Relaxed surfaces of Pd2InGa (P63/mmc)

Miller indices refer to the conventional cell with roughly a = 4.2 Å, c = 9.2 Å. A slab's termination, or an adsorbate's site, needn't be the most stable one. Unless it was free, the lattice is the bulk crystal's, which may come from another functional.

A (0001) slab (4 Ga, 4 In and 8 Pd atoms), relaxed in r2SCAN with the first 8 atoms held:
16
Lattice="4.1737 0 0 -2.0869 3.6146 0 0 0 31.0899" pbc="T T F"
In 0 2.41 11.718
Pd 2.087 1.205 13.16
Ga 0 0 13.992
Pd 0 2.41 14.824
In 2.087 1.205 16.266
Pd 0 2.41 17.708
Ga 0 0 18.54
Pd 2.087 1.205 19.372
In 2.087 1.205 7.324
Pd 0 2.41 8.544
Ga 0 0 9.484
Pd 2.087 1.205 10.273
In 0 2.41 20.797
Pd 2.087 1.205 22.245
Ga 0 0 23.205
Pd 0 2.41 23.697

A (10-11) slab (16 Ga, 16 In and 32 Pd atoms), relaxed in r2SCAN:
64
Lattice="4.1737 0 0 0 19.5759 0 0 0 27.7763" pbc="T T F"
Ga 0 4.676 7.398
In 2.087 1.427 7.76
In 0 11.459 7.907
Pd 0 19.354 8.1
Pd 2.087 9.75 8.198
Ga 2.087 18.006 8.607
Pd 2.087 4.632 8.666
Ga 0 8.39 8.717
Pd 0 14.258 8.777
Pd 0 2.603 8.969
Pd 2.087 12.399 9.304
Pd 2.087 7.306 9.619
Pd 0 16.991 9.608
In 2.087 15.226 10.237
In 0 5.574 10.32
Ga 2.087 2.917 10.468
Ga 0 12.805 10.727
In 0 0.276 10.784
In 2.087 10.074 10.93
Pd 2.087 18.073 11.327
Pd 0 8.325 11.452
Pd 0 3.227 11.832
Pd 2.087 13 12.107
Ga 0 16.856 12.146
Ga 2.087 7.063 12.156
Pd 2.087 1.232 12.363
Pd 0 11.012 12.523
Pd 2.087 15.686 13.046
Pd 0 5.869 13.074
In 2.087 4.1 13.553
In 0 13.919 13.727
Ga 0 1.613 13.797
Ga 2.087 11.289 13.979
In 2.087 18.559 14.049
In 0 8.802 14.223
Pd 2.087 7.033 14.702
Pd 0 16.791 14.73
Pd 2.087 1.89 15.253
Pd 0 11.67 15.413
Ga 0 5.839 15.62
Ga 2.087 15.621 15.63
Pd 0 19.478 15.67
Pd 2.087 9.675 15.944
Pd 2.087 4.577 16.324
Pd 0 14.405 16.449
In 0 2.828 16.846
Ga 2.087 0.097 17.05
In 2.087 12.626 16.993
Ga 0 9.985 17.308
In 2.087 7.328 17.457
In 0 17.251 17.539
Pd 0 5.596 18.158
Pd 2.087 15.487 18.169
Pd 0 0.503 18.472
Pd 2.087 10.299 18.808
Pd 2.087 18.22 19
Ga 2.087 4.511 19.059
Pd 0 8.269 19.11
Ga 0 14.471 19.17
Pd 0 3.152 19.578
Pd 2.087 13.124 19.676
In 2.087 1.443 19.869
In 0 11.475 20.017
Ga 2.087 8.226 20.378

A (10-13) slab (20 Ga, 20 In and 40 Pd atoms), relaxed in r2SCAN:
80
Lattice="8.3475 0 0 2.0869 14.1536 0 0 0 25.9549" pbc="T T F"
Ga 8.349 3.186 7.468
Pd 4.174 0.703 8.238
Pd 8.348 0.714 8.198
In 2.106 5.344 8.167
In 6.246 5.348 8.166
Ga 2.095 8.665 8.179
Ga 6.255 8.662 8.174
Pd 4.173 10.077 8.286
Pd 8.352 10.085 8.275
Pd 4.175 7.198 8.47
Pd 8.349 7.247 8.532
Pd 2.102 2.608 8.621
Pd 6.246 2.61 8.617
In 2.091 11.922 8.577
In 6.258 11.884 8.617
Ga 6.265 0.116 9.349
Ga 2.082 0.117 9.352
In 8.349 2.538 10.513
In 4.176 2.569 10.455
Pd 2.1 7.307 10.526
Pd 6.249 7.309 10.528
Pd 4.172 11.957 10.465
Pd 8.35 11.958 10.458
Ga 4.175 5.844 10.607
Ga 8.348 5.862 10.647
Pd 2.072 4.409 10.837
Pd 6.279 4.409 10.835
In 4.174 9.152 10.835
In 8.348 9.153 10.831
Pd 2.087 13.933 10.88
Pd 6.261 13.922 10.885
Ga 2.086 11.589 11.874
Ga 6.262 11.597 11.882
Pd 2.088 9.178 12.683
Pd 6.259 9.183 12.683
Pd 4.174 4.544 12.822
In 4.176 13.926 12.761
In 8.345 13.925 12.759
Pd 8.347 4.534 12.867
Ga 2.087 3.077 12.977
Ga 6.261 3.077 12.977
Pd 4.174 1.619 13.088
Pd 8.347 1.609 13.133
In 2.084 6.38 13.194
In 6.263 6.382 13.196
Pd 4.173 11.129 13.272
Pd 8.349 11.123 13.272
Ga 4.175 8.718 14.08
Ga 8.346 8.71 14.073
Pd 2.102 1.744 15.118
Pd 6.243 1.744 15.12
Pd 4.174 6.374 15.075
Pd 8.347 6.385 15.07
In 2.087 11.154 15.12
In 6.26 11.153 15.123
Ga 4.173 0.291 15.308
Ga 8.346 0.309 15.347
In 4.172 3.615 15.442
Pd 4.16 12.999 15.429
Pd 8.359 12.998 15.427
In 8.345 3.584 15.499
Pd 2.089 8.349 15.49
Pd 6.258 8.349 15.496
Ga 2.091 6.036 16.603
Ga 6.256 6.037 16.606
Pd 2.071 3.545 17.334
Pd 6.275 3.543 17.338
In 8.35 8.423 17.337
In 4.17 8.384 17.378
Pd 6.259 13.06 17.423
Pd 2.086 13.108 17.485
Pd 8.347 5.45 17.716
Pd 2.088 10.23 17.669
Pd 6.256 10.222 17.68
In 2.068 0.809 17.788
In 6.275 0.805 17.789
Pd 4.173 5.439 17.757
Ga 4.165 11.642 17.776
Ga 8.353 11.644 17.781
Ga 4.172 2.967 18.486

A (10-12) slab (8 Ga, 8 In and 16 Pd atoms), relaxed in r2SCAN with the first 12 atoms held:
32
Lattice="4.1737 0 0 0 11.6189 0 0 0 24.7615" pbc="T T F"
Ga 2.087 1.312 10.471
Ga 0 7.121 10.471
In 0 3.842 10.943
Pd 2.087 5.72 10.897
Pd 2.087 10.78 11.84
Pd 0 1.213 11.932
In 2.087 8.152 12.829
Pd 0 6.273 12.875
Ga 2.087 4.872 13.301
Ga 0 10.682 13.301
Pd 0 3.471 13.727
In 2.087 1.593 13.773
Pd 0 10.655 7.334
Ga 2.087 9.226 7.437
In 2.087 0.742 7.456
Ga 0 3.985 7.843
In 2.087 6.11 8.095
Pd 0 7.935 8.087
Pd 0 1.515 8.971
Pd 2.087 3.471 9.051
Pd 2.087 8.523 10.042
In 0 10.401 10.033
Pd 0 8.533 14.636
Pd 2.087 10.551 14.74
In 0 5.819 15.626
Pd 2.087 3.904 15.689
Ga 2.087 8.459 16.145
Ga 0 2.602 16.334
Pd 2.087 1.181 16.484
In 0 10.976 16.574
Pd 2.087 6.286 17.236
Pd 0 8.248 17.419

A (10-10) slab (6 Ga, 6 In and 12 Pd atoms), relaxed in r2SCAN:
24
Lattice="4.1737 0 0 0 9.0961 0 0 0 26.3885" pbc="T T F"
In 2.087 2.274 7.811
Pd 0 0.82 8.582
Pd 0 3.728 8.582
Ga 2.087 4.87 9.524
Ga 2.087 8.774 9.524
Pd 0 5.402 10.812
Pd 0 8.242 10.812
In 0 2.274 10.919
Pd 2.087 0.816 11.969
Pd 2.087 3.732 11.969
In 2.087 6.822 12.03
Ga 0 0 13.194
Ga 0 4.548 13.194
In 2.087 2.274 14.358
Pd 2.087 5.364 14.419
Pd 2.087 8.281 14.419
In 0 6.822 15.47
Pd 0 0.854 15.576
Pd 0 3.694 15.576
Ga 2.087 0.322 16.864
Ga 2.087 4.226 16.864
Pd 0 5.368 17.807
Pd 0 8.276 17.807
In 2.087 6.822 18.577

A (20-23) slab (14 Ga, 14 In and 28 Pd atoms), relaxed in r2SCAN with the first 17 atoms held:
56
Lattice="4.1737 0 0 2.0869 21.1788 0 0 0 25.4657" pbc="T T F"
Ga 2.087 17.477 11.18
In 2.087 9.15 11.827
Pd 4.174 16.146 11.79
Pd 4.174 2.154 11.865
Pd 2.087 0.108 12.048
Ga 4.174 11.72 11.957
Pd 4.174 7.294 12.124
In 2.087 14.29 12.086
Ga 2.087 5.963 12.733
Pd 4.174 4.631 13.342
Pd 2.087 11.818 13.417
In 4.174 18.814 13.38
Ga 4.174 0.205 13.509
In 2.087 2.776 13.638
Pd 4.174 9.772 13.601
Pd 2.087 16.958 13.676
Ga 4.174 15.627 14.285
In 2.087 1.122 7.493
Pd 2.087 15.503 7.471
Ga 4.174 4.301 7.585
Pd 4.174 13.531 7.551
Pd 2.087 20.598 7.56
Ga 4.174 19.179 7.864
Pd 2.087 18.044 8.701
Pd 2.087 4.027 8.817
In 4.174 10.945 8.767
Ga 2.087 13.499 8.843
Pd 4.174 2.012 8.929
In 4.174 16.177 9.004
Pd 2.087 9.155 9.104
Ga 4.174 7.77 9.462
Pd 2.087 6.518 10.21
Pd 4.174 13.659 10.346
In 2.087 20.641 10.299
Ga 2.087 2.119 10.449
Pd 2.087 11.635 10.521
In 4.174 4.696 10.61
Pd 4.174 18.808 10.592
Pd 2.087 14.304 14.888
Pd 2.087 0.179 15.024
In 4.174 7.267 14.977
Ga 2.087 9.781 14.982
In 4.174 12.452 15.145
Pd 2.087 5.415 15.227
Pd 2.087 19.406 15.224
Ga 4.174 4.24 16.04
Pd 2.087 2.827 16.346
In 4.174 1.126 16.442
Pd 4.174 9.912 16.463
In 2.087 16.899 16.513
Ga 4.174 19.043 16.474
Pd 2.087 7.964 16.577
Pd 4.174 15.075 16.759
Ga 2.087 13.863 17.558
In 2.087 10.703 17.922
Pd 4.174 12.458 17.869

A (10-16) slab (16 Ga, 16 In and 32 Pd atoms), relaxed in r2SCAN:
64
Lattice="4.1737 0 0 0 23.5177 0 0 0 24.7282" pbc="T T F"
Pd 2.087 2.318 7.417
Ga 0 3.679 7.425
In 2.087 10.023 7.37
Pd 2.087 17.851 7.484
Ga 2.087 15.399 7.609
Pd 2.087 12.89 7.817
In 2.087 20.59 7.779
Pd 2.087 5.033 7.914
Ga 2.087 0.159 8.622
In 0 6.692 8.649
Pd 0 22.266 8.589
Ga 0 11.954 8.739
Pd 0 14.553 8.711
Pd 0 9.405 9.032
In 0 17.302 9.102
Pd 0 1.572 9.152
In 2.087 3.278 10.051
Pd 2.087 11.174 10.12
Pd 2.087 18.956 10.063
Ga 2.087 8.635 10.315
Ga 0 20.403 10.274
Pd 2.087 6.097 10.509
In 2.087 13.948 10.536
Pd 2.087 21.854 10.541
Pd 0 15.631 11.356
In 0 23.494 11.418
Pd 0 7.83 11.52
Ga 0 5.271 11.649
Ga 2.087 17.037 11.728
Pd 0 2.753 11.794
In 0 10.591 11.905
Pd 0 18.472 11.957
Pd 2.087 12.267 12.771
In 2.087 20.148 12.823
Pd 2.087 4.469 12.934
Ga 0 13.702 13
Ga 2.087 1.95 13.079
Pd 2.087 22.909 13.209
In 2.087 7.245 13.31
Pd 2.087 15.107 13.373
Pd 0 1.124 14.219
Pd 0 8.885 14.187
In 0 16.791 14.192
Ga 0 22.104 14.413
Ga 2.087 10.336 14.454
Pd 0 19.565 14.608
In 0 3.943 14.677
Pd 0 11.783 14.665
Pd 2.087 5.649 15.576
In 2.087 13.436 15.626
Pd 2.087 21.334 15.696
Pd 2.087 16.186 16.017
Ga 2.087 18.785 15.989
In 2.087 0.529 16.079
Ga 0 7.062 16.106
Pd 2.087 8.472 16.139
Pd 0 2.188 16.814
In 0 10.149 16.949
Pd 0 17.849 16.912
Ga 0 15.34 17.119
Pd 0 12.888 17.244
Ga 2.087 3.542 17.303
Pd 0 4.903 17.312
In 0 20.716 17.358

A (11-20) slab (10 Ga, 10 In and 20 Pd atoms), relaxed in r2SCAN:
40
Lattice="7.2291 0 0 0 9.0961 0 0 0 22.6875" pbc="T T F"
Ga 3.615 0 7.145
Ga 3.615 4.548 7.145
Pd 1.249 0.757 7.232
Pd 1.249 3.791 7.232
Pd 5.98 5.305 7.232
Pd 5.98 8.339 7.232
In 6.197 2.274 7.286
In 1.032 6.822 7.286
In 2.416 2.274 9.231
In 4.813 6.822 9.231
Ga 0 0 9.264
Pd 4.813 0.843 9.278
Pd 4.813 3.705 9.278
Ga 0 4.548 9.264
Pd 2.416 5.391 9.278
Pd 2.416 8.253 9.278
Ga 3.615 0 11.344
Pd 1.2 0.846 11.344
In 6.025 2.274 11.344
Pd 1.2 3.702 11.344
Ga 3.615 4.548 11.344
Pd 6.029 5.394 11.344
In 1.204 6.822 11.344
Pd 6.029 8.25 11.344
Ga 0 0 13.423
Pd 4.813 0.843 13.41
Pd 4.813 3.705 13.41
Ga 0 4.548 13.423
Pd 2.416 5.391 13.41
Pd 2.416 8.253 13.41
In 2.416 2.274 13.456
In 4.813 6.822 13.456
In 6.197 2.274 15.402
In 1.032 6.822 15.402
Ga 3.615 0 15.542
Pd 1.249 0.757 15.455
Pd 1.249 3.791 15.455
Ga 3.615 4.548 15.542
Pd 5.98 5.305 15.455
Pd 5.98 8.339 15.455

A (20-21) slab (12 Ga, 12 In and 24 Pd atoms), relaxed in r2SCAN with the first 21 atoms held:
48
Lattice="4.1737 0 0 2.0869 18.5478 0 0 0 27.0438" pbc="T T F"
Pd 4.174 4.337 11.321
Pd 4.174 18.19 11.616
Ga 2.087 12.678 11.749
Pd 4.174 7.167 11.883
Pd 2.087 2.471 12.178
In 4.174 10.213 12.488
Ga 2.087 17.139 12.636
In 2.087 5.517 12.783
Pd 4.174 13.259 13.093
Pd 2.087 8.563 13.389
Ga 4.174 3.052 13.522
Pd 4.174 16.088 13.655
Pd 2.087 11.393 13.951
In 2.087 0.587 14.261
Ga 4.174 7.513 14.408
In 2.087 14.439 14.556
Pd 2.087 3.633 14.866
Pd 2.087 17.485 15.161
Ga 4.174 11.974 15.295
Pd 2.087 6.462 15.428
Pd 4.174 1.767 15.723
In 2.087 1.831 7.789
Pd 4.174 0.263 8.281
Ga 4.174 13.8 8.324
Pd 4.174 3.12 8.814
Ga 4.173 17.523 8.987
In 2.087 10.776 9.295
Pd 2.088 13.951 9.575
Ga 2.087 4.046 9.969
Pd 4.174 9.211 9.952
Pd 2.087 16.726 10.131
Pd 4.174 12.11 10.353
Ga 2.087 7.995 10.748
In 4.174 1.262 10.845
In 4.174 15.152 11.08
In 2.086 9.563 16.06
In 4.174 4.83 16.209
Ga 4.173 16.635 16.302
Pd 2.087 12.535 16.645
Pd 4.174 7.905 16.896
Ga 2.087 2.061 17.079
Pd 2.086 15.399 17.094
Pd 4.173 10.729 17.372
In 4.173 13.788 17.756
Ga 2.087 7.112 18.053
Pd 4.174 2.973 18.241
Pd 4.174 5.84 18.768
In 2.087 4.265 19.261

A (21-30) slab (16 Ga, 16 In and 32 Pd atoms), relaxed in r2SCAN:
64
Lattice="9.0961 0 0 0 11.0427 0 0 0 25.7248" pbc="T T F"
In 2.274 8.443 7.676
Pd 0.846 6.195 7.832
Pd 3.702 6.195 7.832
Ga 4.702 3.941 8.126
Ga 8.942 3.941 8.126
Pd 5.316 1.599 8.607
Pd 8.328 1.599 8.607
In 2.274 1.428 8.729
Pd 0.742 10.19 9.004
Pd 3.806 10.19 9.004
In 6.822 10.4 9.008
Ga 4.802 7.864 9.321
Ga 8.842 7.864 9.321
In 2.274 5.478 10.019
Pd 5.417 5.524 9.96
Pd 8.227 5.524 9.96
Pd 0.846 3.133 10.399
Pd 3.702 3.133 10.399
In 6.822 3.151 10.358
Ga 4.584 0.774 10.835
Ga 9.06 0.774 10.835
In 2.274 9.452 11.249
Pd 5.388 9.431 11.258
Pd 8.256 9.431 11.258
Pd 0.817 7.131 11.684
Pd 3.731 7.131 11.684
In 6.822 7.08 11.802
Ga 4.558 4.745 12.181
Ga 9.086 4.745 12.181
Pd 5.382 2.374 12.65
Pd 8.262 2.374 12.65
In 2.274 2.366 12.678
In 6.822 0 13.047
Pd 0.834 11.035 13.075
Pd 3.714 11.035 13.075
Ga 0.01 8.664 13.543
Ga 4.538 8.664 13.543
In 2.274 6.329 13.923
Pd 5.365 6.278 14.041
Pd 8.279 6.278 14.041
Pd 0.84 3.978 14.467
Pd 3.708 3.978 14.467
In 6.822 3.957 14.476
Ga 0.036 1.592 14.889
Ga 4.512 1.592 14.889
Pd 5.394 10.276 15.325
Pd 8.25 10.276 15.325
In 2.274 10.258 15.367
In 6.822 7.931 15.706
Pd 0.869 7.885 15.765
Pd 3.679 7.885 15.765
Ga 0.254 5.545 16.404
Ga 4.294 5.545 16.404
In 2.274 3.009 16.717
Pd 5.291 3.219 16.721
Pd 8.354 3.219 16.721
In 6.822 0.938 16.996
Pd 0.768 0.767 17.118
Pd 3.78 0.767 17.118
Ga 0.154 9.468 17.599
Ga 4.394 9.468 17.599
Pd 5.394 7.214 17.893
Pd 8.25 7.214 17.893
In 6.822 4.966 18.048

A (11-21) slab (12 Ga, 12 In and 24 Pd atoms), relaxed in r2SCAN with the first 18 atoms held:
48
Lattice="7.2291 0 0 3.6146 9.3324 0 0 0 26.2216" pbc="T T F"
Pd 8.434 9.21 10.916
In 2.41 1.283 11.238
Pd 4.819 2.689 11.561
Ga 7.229 3.5 11.747
Pd 2.41 4.31 11.933
In 4.819 5.716 12.255
Pd 9.639 7.122 12.578
Ga 7.229 7.932 12.764
Pd 4.819 8.743 12.95
In 6.024 0.816 13.272
Pd 1.205 2.222 13.595
Ga 3.615 3.033 13.781
Pd 6.024 3.844 13.967
In 8.434 5.249 14.289
Pd 6.024 6.655 14.612
Ga 3.615 7.466 14.798
Pd 8.434 8.276 14.984
In 2.41 0.35 15.306
In 2.825 2.149 7.546
Pd 4.95 3.777 7.68
Ga 7.286 4.677 7.722
Pd 2.446 5.211 7.967
In 4.741 6.683 8.241
Pd 9.658 8.105 8.56
Ga 7.272 8.736 8.605
Pd 1.326 0.248 8.81
In 6.059 1.631 9.064
Pd 8.376 3.097 9.507
Ga 3.623 4.011 9.777
Pd 6.067 4.816 9.978
In 8.459 6.227 10.229
Pd 6.032 7.589 10.566
Ga 3.629 8.484 10.728
Pd 4.8 1.731 15.59
Ga 7.214 2.522 15.793
Pd 2.42 3.366 15.993
In 4.793 4.762 16.288
Pd 9.613 6.181 16.571
Ga 7.183 7.207 16.911
Pd 4.767 7.862 17.02
In 9.639 9.244 17.458
Pd 1.196 1.351 17.624
Ga 3.579 1.963 17.872
Pd 5.928 2.784 17.95
In 8.272 4.229 18.205
Pd 6.017 5.688 18.513
Ga 3.701 6.423 18.826
Pd 8.542 6.943 18.958

A (11-23) slab (24 Ga, 24 In and 48 Pd atoms), relaxed in r2SCAN:
96
Lattice="11.6189 0 0 -4.4979 13.7408 0 0 0 24.6543" pbc="T T F"
Ga 0.361 0.248 7.499
Pd 4.639 0.177 7.715
Pd 2.447 7.024 7.71
Pd -0.099 2.624 7.887
Ga 3.581 4.863 7.945
In 6.609 5.02 7.904
Pd -2.38 9.461 7.884
Ga 1.198 11.714 7.901
In 4.153 11.948 7.884
In -1.937 12.085 8.418
Pd 9.589 0.599 8.487
Pd 4.994 2.912 8.542
In 0.339 5.195 8.526
Pd 2.666 9.796 8.534
Pd 7.268 7.494 8.582
Ga 9.275 3.096 8.715
Ga 7.125 9.982 8.865
In 6.892 0.964 9.242
In 4.602 7.86 9.249
Pd 2.229 3.239 9.288
Pd 9.281 5.523 9.293
Pd -0.094 10.107 9.271
Pd 7.041 12.417 9.39
Ga 1.235 8.018 9.618
Ga 3.536 1.162 9.689
Pd 4.993 10.5 10.099
Pd 7.255 3.612 10.193
In -1.972 8.171 10.191
Pd 0.488 12.815 10.243
In 0.304 1.407 10.31
Pd 2.704 5.966 10.26
Ga 7.263 6.151 10.718
Ga 4.924 13.026 10.659
In 4.58 4.03 11.03
Pd -0.1 6.31 11.012
Pd -2.328 13.186 11.007
Pd 9.278 1.781 11.081
Pd 7.006 8.659 11.139
In 2.339 10.899 11.051
Ga 1.319 4.227 11.447
Ga -0.936 11.096 11.425
Pd 4.998 6.69 11.788
Pd 2.732 13.571 11.842
In 9.64 4.422 11.88
Pd 0.471 8.984 11.872
In 7.411 11.292 11.939
Pd 2.695 2.142 11.951
Ga 4.824 9.204 12.28
Ga 7.169 2.328 12.374
In 4.582 0.241 12.716
Pd -2.32 9.39 12.703
Pd -0.097 2.548 12.782
In 2.353 7.111 12.774
Pd 4.763 11.702 12.812
Pd 6.996 4.843 12.866
Ga 1.311 0.436 13.229
Ga -0.945 7.305 13.207
Pd 4.987 2.873 13.515
In 9.654 0.634 13.603
Pd 0.474 5.223 13.642
In 7.413 7.502 13.624
Pd 2.715 9.752 13.574
Pd -1.795 12.087 13.648
Ga 4.73 5.381 13.937
Ga 2.571 12.247 13.995
In 0.071 10.125 14.344
Pd 9.289 5.566 14.394
Pd 7.007 12.458 14.411
In 2.346 3.362 14.463
Pd 4.738 7.921 14.461
Pd 7 1.033 14.555
Ga -0.861 3.515 15.036
Ga -3.162 10.37 14.965
Pd 0.454 12.856 15.264
Pd 0.468 1.425 15.383
In 7.391 3.673 15.405
Pd 2.712 6.009 15.361
Pd -1.855 8.294 15.366
In 5.101 10.568 15.412
Ga 4.868 1.551 15.79
Ga 2.719 8.436 15.94
Pd 9.328 1.737 16.12
Pd 4.725 4.039 16.072
In 0.036 6.337 16.128
Pd 6.999 8.62 16.112
Pd 2.404 10.934 16.168
In -2.186 13.189 16.236
Ga 8.412 6.669 16.71
Pd 2.754 2.072 16.77
In 5.384 6.512 16.75
Pd 0.473 8.908 16.767
In 3.342 13.325 16.77
Ga 6.297 13.559 16.753
Pd 9.546 4.508 16.945
Pd 7.354 11.355 16.94
Ga 0.013 11.285 17.155

A (10-12) slab (16 Ga, 16 In and 32 Pd atoms), relaxed in r2SCAN:
64
Lattice="4.1737 0 0 0 23.2378 0 0 0 25.7506" pbc="T T F"
Pd 0 1.414 7.396
Pd 2.087 3.364 7.544
Pd 2.087 8.472 8.233
In 0 21.975 8.31
Ga 0 7.019 8.355
In 0 10.164 8.405
Pd 2.087 20.161 8.35
Ga 0 18.759 8.465
Ga 2.087 1.21 8.676
Ga 2.087 13.428 8.838
Pd 2.087 5.768 9.011
In 0 15.562 9.096
Pd 2.087 17.404 9.06
In 0 3.856 9.15
Pd 2.087 10.941 9.908
Pd 0 12.913 10.035
Pd 2.087 22.401 10.147
Pd 0 1.174 10.193
In 2.087 8.153 10.919
Pd 0 6.273 10.992
Pd 0 17.891 11.028
In 2.087 19.742 11.046
Ga 2.087 4.871 11.402
Ga 0 10.786 11.426
Ga 2.087 16.469 11.4
Ga 0 22.306 11.602
Pd 0 3.481 11.904
Pd 0 15.085 11.926
In 2.087 1.591 12.001
In 2.087 13.241 11.968
Pd 0 8.582 12.695
Pd 2.087 10.618 12.862
Pd 0 20.115 12.889
Pd 2.087 22.151 13.056
In 0 5.904 13.75
Pd 2.087 4.015 13.847
Pd 2.087 15.648 13.825
In 0 17.492 13.782
Ga 2.087 8.427 14.149
Ga 0 2.625 14.349
Ga 2.087 19.948 14.325
Ga 0 14.264 14.351
In 0 10.992 14.705
Pd 2.087 12.842 14.723
Pd 2.087 1.222 14.759
In 0 22.58 14.831
Pd 2.087 6.322 15.558
Pd 0 8.332 15.603
Pd 2.087 17.82 15.716
Pd 0 19.793 15.842
In 2.087 3.639 16.6
Pd 0 1.728 16.739
Pd 0 13.329 16.691
In 2.087 15.171 16.654
Ga 0 17.305 16.913
Ga 0 6.285 17.075
Ga 2.087 11.974 17.285
In 2.087 20.569 17.346
Ga 2.087 0.476 17.396
In 2.087 8.758 17.441
Pd 0 10.572 17.401
Pd 0 22.261 17.517
Pd 0 4.131 18.207
Pd 2.087 6.082 18.354
